Relaxed structures: Fm-3m Au(111) on P63/mmc InGaO3(0001)

8 cells of Au(111) on 6 of InGaO3(0001), with [10-1] along [01-10]; the film is strained by −1.1% and −1.1% in the plane and +1.5% along its normal. The learned potential PET-MAD placed the film on the substrate, for up to three pairs of terminations. DFT then relaxed up to 6 Å on each side of the interface, with the rest of the substrate held and the rest of the film rigid, and the same atoms of each slab alone.

The strained slab of Fm-3m Au(111) alone (Au40), relaxed in r2SCAN+rVV10:
40
Lattice="-4.9823 -2.8765 0 4.9823 -8.6296 0 0 0 23.04" pbc="T T F"
Au -0.041 -11.133 6.735
Au 2.45 -9.694 6.735
Au -0.041 -8.256 6.735
Au -2.532 -6.818 6.735
Au 2.45 -6.818 6.735
Au -0.041 -5.38 6.735
Au -2.532 -3.941 6.735
Au -0.041 -2.503 6.735
Au -0.879 -9.683 9.148
Au 1.612 -8.245 9.148
Au -0.879 -6.806 9.148
Au -3.37 -5.368 9.148
Au 1.612 -5.368 9.148
Au -0.879 -3.93 9.148
Au -3.37 -2.491 9.148
Au -0.879 -1.053 9.148
Au 0.773 -9.669 11.521
Au -1.718 -8.231 11.521
Au 3.265 -8.231 11.521
Au 0.773 -6.792 11.521
Au -1.718 -5.354 11.521
Au -4.209 -3.916 11.521
Au 0.773 -3.916 11.521
Au -1.718 -2.478 11.521
Au -0.055 -11.112 13.932
Au 2.436 -9.674 13.932
Au -0.055 -8.236 13.932
Au -2.546 -6.797 13.932
Au 2.436 -6.797 13.932
Au -0.055 -5.359 13.932
Au -2.546 -3.921 13.932
Au -0.055 -2.483 13.932
Au -0.884 -9.673 16.403
Au 1.607 -8.235 16.403
Au -0.884 -6.797 16.403
Au -3.375 -5.358 16.403
Au 1.607 -5.358 16.403
Au -0.884 -3.92 16.403
Au -3.375 -2.482 16.403
Au -0.884 -1.044 16.403
